Relaxed structures: Pm-3m VRh3(100) on Fd-3m Bi2Ru2O7(100)

4 cells of VRh3(100) on 1 of Bi2Ru2O7(100), with [001] along [011]; the film is strained by −3.7% and −3.7% in the plane and +3.3% along its normal. The learned potential PET-MAD placed the film on the substrate, for up to three pairs of terminations. DFT then relaxed up to 6 Å on each side of the interface, with the rest of the substrate held and the rest of the film rigid, and the same atoms of each slab alone.

The interface (10 Bi, 35 O, 48 Rh, 10 Ru and 16 V atoms), relaxed in r2SCAN+rVV10:
119
Lattice="7.2593 0 0 0 7.2593 0 0 0 43.2" pbc="T T F"
Bi 3.627 1.239 7.572
Ru 7.256 5.698 7.793
O 3.633 3.268 8.06
O 0.001 3.842 8.159
O 1.637 1.465 8.601
O 5.625 1.46 8.601
O 1.572 5.961 8.628
O 5.676 5.96 8.618
O 3.63 0.117 9.383
Bi 1.819 3.443 9.52
Bi 5.441 3.436 9.515
Ru 1.823 0.017 10.035
Ru 5.439 0.013 10.032
O 0 7.242 10.777
O 0.003 3.594 10.96
O 2.109 1.552 11.218
O 5.155 1.553 11.218
O 2.139 5.89 11.326
O 5.121 5.892 11.324
O 3.63 3.64 11.88
Bi 0 1.887 12.444
Bi 0.002 5.422 12.396
Ru 3.632 1.873 12.492
Ru 3.632 5.422 12.482
O 3.63 0 13.287
O 0 0 13.762
O 2.15 2.15 13.762
O 5.109 2.15 13.762
O 2.15 5.109 13.762
O 5.109 5.109 13.762
O 0 3.63 14.236
Ru 1.831 3.618 15.024
Ru 5.43 3.643 15.016
Bi 5.404 7.23 15.028
Bi 1.824 7.185 15.084
O 3.638 3.533 15.788
O 1.328 2.155 16.174
O 5.967 5.049 16.178
O 5.665 2.114 16.307
O 1.54 5.217 16.261
O 7.203 0.022 16.691
O 3.666 0.072 16.901
Ru 7.256 1.838 17.475
Ru 0 5.477 17.465
Bi 3.815 2.06 17.676
O 0.133 3.663 18.082
Bi 3.49 5.574 18.248
O 1.236 1.41 18.826
O 5.691 1.817 18.826
O 5.803 5.546 18.832
O 1.347 5.887 18.891
Bi 6.232 3.697 19.897
O 3.788 6.935 19.972
Ru 1.19 0.146 20.228
O 3.889 3.911 20.156
V 3.171 7.179 21.554
V 3.447 3.784 21.83
V 7.156 0.3 21.991
Rh 1.34 5.422 22.035
Rh 5.576 5.741 21.974
Rh 5.079 1.667 22.083
Rh 1.87 2.038 22.082
V 7.074 3.553 22.402
Rh 3.418 5.604 23.647
Rh 5.107 3.688 23.827
Rh 1.529 0.041 23.988
Rh 7.04 1.894 24.061
Rh 1.683 3.7 24.107
Rh 7.025 5.42 24.138
Rh 5.274 0.03 24.159
Rh 3.421 1.804 24.163
V 3.445 0.046 25.962
Rh 1.577 1.817 25.997
Rh 5.254 1.871 26
V 3.423 3.613 26.028
V 7.084 3.69 25.97
Rh 5.163 5.422 25.958
Rh 1.657 5.507 25.968
V 7.048 7.25 26.005
Rh 1.608 0.027 27.932
Rh 5.238 0.027 27.932
Rh 3.423 1.842 27.932
Rh 7.052 1.842 27.932
Rh 1.608 3.656 27.932
Rh 5.238 3.656 27.932
Rh 3.423 5.471 27.932
Rh 7.052 5.471 27.932
V 3.423 0.027 29.879
V 7.052 0.027 29.879
Rh 1.608 1.842 29.879
Rh 5.238 1.842 29.879
V 3.423 3.656 29.879
V 7.052 3.656 29.879
Rh 1.608 5.471 29.879
Rh 5.238 5.471 29.879
Rh 1.608 0.027 31.789
Rh 5.238 0.027 31.789
Rh 3.423 1.841 31.79
Rh 7.053 1.841 31.79
Rh 1.608 3.656 31.789
Rh 5.238 3.656 31.789
Rh 3.423 5.471 31.79
Rh 7.053 5.471 31.79
Rh 1.606 1.842 33.724
Rh 5.236 1.842 33.724
Rh 1.606 5.472 33.724
Rh 5.236 5.472 33.724
V 3.423 0.027 33.795
V 7.053 0.027 33.795
V 3.423 3.656 33.795
V 7.053 3.656 33.795
Rh 1.61 0.028 35.587
Rh 5.24 0.028 35.587
Rh 3.424 1.843 35.586
Rh 7.054 1.843 35.586
Rh 1.61 3.657 35.587
Rh 5.24 3.657 35.587
Rh 3.424 5.473 35.586
Rh 7.054 5.473 35.586

The strained slab of Pm-3m VRh3(100) alone (48 Rh and 16 V atoms), relaxed in r2SCAN+rVV10:
64
Lattice="7.2593 0 0 0 7.2593 0 0 0 26.88" pbc="T T F"
Rh 1.673 1.854 6.627
Rh 5.297 1.853 6.626
Rh 1.669 5.48 6.627
Rh 5.301 5.481 6.627
V 3.516 0.028 6.894
V 7.146 0.028 6.894
V 3.516 3.658 6.894
V 7.146 3.658 6.894
Rh 1.688 0.032 8.607
Rh 5.318 0.032 8.607
Rh 3.503 1.847 8.61
Rh 7.133 1.847 8.606
Rh 1.688 3.662 8.609
Rh 5.318 3.661 8.608
Rh 3.503 5.476 8.608
Rh 7.133 5.476 8.609
Rh 1.69 1.846 10.584
Rh 5.321 1.846 10.584
Rh 1.69 5.476 10.584
Rh 5.32 5.476 10.584
V 3.506 0.031 10.659
V 7.135 0.031 10.659
V 3.506 3.661 10.659
V 7.135 3.661 10.659
Rh 1.69 0.031 12.535
Rh 5.319 0.031 12.535
Rh 3.505 1.846 12.535
Rh 7.134 1.846 12.535
Rh 1.69 3.661 12.535
Rh 5.319 3.661 12.535
Rh 3.505 5.476 12.535
Rh 7.134 5.476 12.535
V 3.505 0.031 14.482
V 7.134 0.031 14.482
Rh 1.69 1.846 14.482
Rh 5.319 1.846 14.482
V 3.505 3.661 14.482
V 7.134 3.661 14.482
Rh 1.69 5.476 14.482
Rh 5.319 5.476 14.482
Rh 1.69 0.032 16.391
Rh 5.32 0.032 16.391
Rh 3.505 1.846 16.392
Rh 7.135 1.846 16.392
Rh 1.69 3.661 16.391
Rh 5.32 3.661 16.391
Rh 3.505 5.476 16.392
Rh 7.135 5.476 16.392
Rh 1.688 1.847 18.326
Rh 5.318 1.847 18.326
Rh 1.688 5.476 18.326
Rh 5.318 5.476 18.326
V 3.505 0.031 18.398
V 7.135 0.031 18.398
V 3.505 3.661 18.398
V 7.135 3.661 18.398
Rh 1.692 0.032 20.189
Rh 5.322 0.032 20.189
Rh 3.506 1.848 20.188
Rh 7.136 1.848 20.188
Rh 1.692 3.662 20.189
Rh 5.322 3.662 20.189
Rh 3.506 5.477 20.188
Rh 7.136 5.477 20.188

The interface (10 Bi, 35 O, 48 Rh, 10 Ru and 16 V atoms), relaxed in r2SCAN+rVV10:
119
Lattice="7.2593 0 0 0 7.2593 0 0 0 43.2" pbc="T T F"
Bi 3.627 1.239 7.599
Ru 7.256 5.698 7.82
O 3.633 3.268 8.088
O 0.001 3.842 8.186
O 1.637 1.465 8.629
O 5.625 1.46 8.628
O 5.676 5.96 8.645
O 1.572 5.961 8.655
O 3.63 0.117 9.41
Bi 1.819 3.443 9.547
Bi 5.441 3.436 9.543
Ru 1.823 0.017 10.062
Ru 5.439 0.013 10.059
O 0 7.242 10.804
O 0.003 3.594 10.987
O 2.109 1.552 11.245
O 5.155 1.553 11.245
O 2.139 5.89 11.353
O 5.121 5.892 11.351
O 3.63 3.64 11.907
Bi 0.002 5.422 12.423
Bi 0 1.887 12.472
Ru 3.632 1.873 12.519
Ru 3.632 5.422 12.509
O 3.63 0 13.315
O 0 0 13.789
O 2.15 2.15 13.789
O 5.109 2.15 13.789
O 2.15 5.109 13.789
O 5.109 5.109 13.789
O 0 3.63 14.263
Ru 1.827 3.64 15.049
Ru 5.429 3.638 15.034
Bi 1.814 7.237 15.124
Bi 5.386 7.179 15.069
O 3.631 3.53 15.79
O 1.375 2.139 16.241
O 5.888 5.091 16.233
O 5.665 2.118 16.314
O 1.456 5.17 16.269
O 7.204 0.026 16.724
O 3.669 0.07 16.796
Ru 7.203 1.84 17.509
Ru 7.255 5.492 17.514
Bi 3.774 2.032 17.651
O 0.041 3.663 18.104
Bi 3.593 5.515 18.262
O 5.655 1.754 18.824
O 1.073 1.364 18.911
O 5.782 5.638 18.871
O 1.337 5.876 18.911
O 3.497 7.059 19.835
Bi 6.011 3.669 19.883
O 3.835 3.842 19.881
Ru 1.612 0.148 20.129
Rh 3.6 7.22 21.934
Rh 7.256 0.073 22.039
Rh 3.592 3.716 21.954
Rh 1.725 5.457 22.024
Rh 5.39 1.805 22.07
Rh 1.83 1.87 22.057
Rh 5.48 5.517 22.105
Rh 0.022 3.622 22.162
V 3.607 1.855 23.84
V 3.594 5.469 23.806
Rh 1.841 0.031 23.933
V 7.226 1.817 23.887
Rh 5.384 3.653 23.946
V 7.247 5.491 23.887
Rh 5.383 0.034 23.976
Rh 1.845 3.672 23.989
Rh 3.605 0.041 25.917
Rh 7.238 0.027 25.885
Rh 1.789 1.843 25.891
Rh 5.429 1.849 25.881
Rh 3.612 3.655 25.91
Rh 7.237 3.671 25.864
Rh 1.804 5.482 25.898
Rh 5.411 5.474 25.879
Rh 1.791 0.032 27.82
Rh 5.42 0.032 27.82
V 3.606 1.846 27.82
V 7.235 1.846 27.82
Rh 1.791 3.661 27.82
Rh 5.42 3.661 27.82
V 3.606 5.476 27.82
V 7.235 5.476 27.82
Rh 3.606 0.032 29.767
Rh 7.235 0.032 29.767
Rh 1.791 1.846 29.767
Rh 5.42 1.846 29.767
Rh 3.606 3.661 29.767
Rh 7.235 3.661 29.767
Rh 1.791 5.476 29.767
Rh 5.42 5.476 29.767
V 3.607 1.847 31.636
V 7.237 1.847 31.636
V 3.607 5.477 31.636
V 7.237 5.477 31.636
Rh 1.788 0.031 31.71
Rh 5.418 0.031 31.71
Rh 1.788 3.66 31.71
Rh 5.418 3.66 31.71
Rh 3.603 0.03 33.655
Rh 7.233 0.03 33.655
Rh 1.787 1.846 33.654
Rh 5.417 1.846 33.654
Rh 3.603 3.66 33.655
Rh 7.233 3.66 33.655
Rh 1.787 5.476 33.654
Rh 5.417 5.476 33.654
V 3.61 1.846 35.465
V 7.24 1.846 35.465
V 3.61 5.475 35.465
V 7.24 5.475 35.465
Rh 1.784 0.032 35.613
Rh 5.414 0.032 35.613
Rh 1.784 3.662 35.613
Rh 5.414 3.662 35.613

The strained slab of Pm-3m VRh3(100) alone (48 Rh and 16 V atoms), relaxed in r2SCAN+rVV10:
64
Lattice="7.2593 0 0 0 7.2593 0 0 0 26.88" pbc="T T F"
Rh 3.603 0.042 6.64
Rh 7.233 0.042 6.64
Rh 1.788 1.856 6.64
Rh 5.418 1.856 6.64
Rh 3.603 3.671 6.64
Rh 7.233 3.671 6.64
Rh 1.788 5.486 6.64
Rh 5.418 5.486 6.64
V 3.603 1.856 8.443
V 7.233 1.856 8.443
V 3.603 5.486 8.443
V 7.233 5.486 8.443
Rh 1.788 0.042 8.537
Rh 5.417 0.042 8.537
Rh 1.788 3.671 8.537
Rh 5.417 3.671 8.537
Rh 3.603 0.041 10.462
Rh 7.232 0.041 10.462
Rh 1.788 1.856 10.462
Rh 5.417 1.856 10.462
Rh 3.603 3.671 10.462
Rh 7.232 3.671 10.462
Rh 1.788 5.486 10.462
Rh 5.417 5.486 10.462
Rh 1.788 0.042 12.396
Rh 5.418 0.042 12.396
V 3.603 1.856 12.396
V 7.232 1.856 12.396
Rh 1.788 3.671 12.396
Rh 5.418 3.671 12.396
V 3.603 5.486 12.396
V 7.232 5.486 12.396
Rh 3.603 0.042 14.343
Rh 7.232 0.042 14.343
Rh 1.788 1.856 14.343
Rh 5.418 1.856 14.343
Rh 3.603 3.671 14.343
Rh 7.232 3.671 14.343
Rh 1.788 5.486 14.343
Rh 5.418 5.486 14.343
V 3.605 1.857 16.213
V 7.234 1.857 16.213
V 3.605 5.486 16.213
V 7.234 5.486 16.213
Rh 1.785 0.041 16.286
Rh 5.415 0.041 16.286
Rh 1.785 3.67 16.286
Rh 5.415 3.67 16.286
Rh 3.6 0.04 18.231
Rh 7.23 0.04 18.231
Rh 1.784 1.856 18.231
Rh 5.414 1.856 18.231
Rh 3.6 3.67 18.231
Rh 7.23 3.67 18.231
Rh 1.784 5.486 18.231
Rh 5.414 5.486 18.231
V 3.608 1.856 20.041
V 7.237 1.856 20.041
V 3.608 5.485 20.041
V 7.237 5.485 20.041
Rh 1.781 0.042 20.189
Rh 5.411 0.042 20.189
Rh 1.781 3.672 20.189
Rh 5.411 3.672 20.189
